Relaxed structures: Ca4N2BrI

In Ca4N2BrI, every Ca atom was replaced by Zn or Ba. Each began in the structure of Ca4N2BrI, and the atoms and the lattice relaxed within its symmetry.

Ca4N2BrI (R-3m), relaxed in LDA (VASP):
{"group": "R-3m", "cell": {"a": 3.673, "c": 41.407}, "sites": [["Br", "3b", 0, 0, 0.5], ["Ca", "6c", 0, 0, 0.115], ["Ca", "6c", 0, 0, 0.3909], ["I", "3a", 0, 0, 0], ["N", "6c", 0, 0, 0.247]]}

Ca4N2BrI (R-3m), relaxed in BEEF-vdW (VASP):
{"group": "R-3m", "cell": {"a": 3.794, "c": 43.117}, "sites": [["Br", "3b", 0, 0, 0.5], ["Ca", "6c", 0, 0, 0.1143], ["Ca", "6c", 0, 0, 0.3914], ["I", "3a", 0, 0, 0], ["N", "6c", 0, 0, 0.2471]]}

Ca4N2BrI (R-3m), relaxed in SCAN (VASP):
{"group": "R-3m", "cell": {"a": 3.754, "c": 42.315}, "sites": [["Br", "3b", 0, 0, 0.5], ["Ca", "6c", 0, 0, 0.1147], ["Ca", "6c", 0, 0, 0.3912], ["I", "3a", 0, 0, 0], ["N", "6c", 0, 0, 0.247]]}

Zn4N2BrI (R-3m), unstable to distortion according to a learned potential, relaxed in PBEsol (our DFT code):
{"group": "R-3m", "cell": {"a": 3.378, "c": 36.91}, "sites": [["Br", "3b", 0, 0, 0.5], ["I", "3a", 0, 0, 0], ["N", "6c", 0, 0, 0.2467], ["Zn", "6c", 0, 0, 0.1123], ["Zn", "6c", 0, 0, 0.3953]]}

Zn4N2BrI (R-3m), unstable to distortion according to a learned potential, relaxed in LDA (VASP):
{"group": "R-3m", "cell": {"a": 3.348, "c": 36.475}, "sites": [["Br", "3b", 0, 0, 0.5], ["I", "3a", 0, 0, 0], ["N", "6c", 0, 0, 0.2466], ["Zn", "6c", 0, 0, 0.1126], ["Zn", "6c", 0, 0, 0.3955]]}

Zn4N2BrI (R-3m), unstable to distortion according to a learned potential, relaxed in BEEF-vdW (VASP):
{"group": "R-3m", "cell": {"a": 3.467, "c": 38.265}, "sites": [["Br", "3b", 0, 0, 0.5], ["I", "3a", 0, 0, 0], ["N", "6c", 0, 0, 0.2468], ["Zn", "6c", 0, 0, 0.112], ["Zn", "6c", 0, 0, 0.3955]]}

Zn4N2BrI (R-3m), unstable to distortion according to a learned potential, relaxed in HSE06 (our DFT code):
{"group": "R-3m", "cell": {"a": 3.409, "c": 37.262}, "sites": [["Br", "3b", 0, 0, 0.5], ["I", "3a", 0, 0, 0], ["N", "6c", 0, 0, 0.2472], ["Zn", "6c", 0, 0, 0.1113], ["Zn", "6c", 0, 0, 0.3943]]}

Ba4N2BrI (R-3m), relaxed in LDA (VASP):
{"group": "R-3m", "cell": {"a": 4.059, "c": 47.724}, "sites": [["Ba", "6c", 0, 0, 0.1161], ["Ba", "6c", 0, 0, 0.3891], ["Br", "3b", 0, 0, 0.5], ["I", "3a", 0, 0, 0], ["N", "6c", 0, 0, 0.2473]]}

Ba4N2BrI (R-3m), relaxed in BEEF-vdW (VASP):
{"group": "R-3m", "cell": {"a": 4.214, "c": 49.265}, "sites": [["Ba", "6c", 0, 0, 0.1156], ["Ba", "6c", 0, 0, 0.3894], ["Br", "3b", 0, 0, 0.5], ["I", "3a", 0, 0, 0], ["N", "6c", 0, 0, 0.2475]]}

Ba4N2BrI (R-3m), relaxed in SCAN (VASP):
{"group": "R-3m", "cell": {"a": 4.167, "c": 48.599}, "sites": [["Ba", "6c", 0, 0, 0.1158], ["Ba", "6c", 0, 0, 0.3894], ["Br", "3b", 0, 0, 0.5], ["I", "3a", 0, 0, 0], ["N", "6c", 0, 0, 0.2474]]}

Ba4N2BrI (R-3m), relaxed in HSE06 (our DFT code):
{"group": "R-3m", "cell": {"a": 4.165, "c": 48.674}, "sites": [["Ba", "6c", 0, 0, 0.1155], ["Ba", "6c", 0, 0, 0.3896], ["Br", "3b", 0, 0, 0.5], ["I", "3a", 0, 0, 0], ["N", "6c", 0, 0, 0.2474]]}

Ba4N2BrI (R-3m), relaxed in r2SCANh (our DFT code):
{"group": "R-3m", "cell": {"a": 4.17, "c": 48.646}, "sites": [["Ba", "6c", 0, 0, 0.1157], ["Ba", "6c", 0, 0, 0.3895], ["Br", "3b", 0, 0, 0.5], ["I", "3a", 0, 0, 0], ["N", "6c", 0, 0, 0.2473]]}
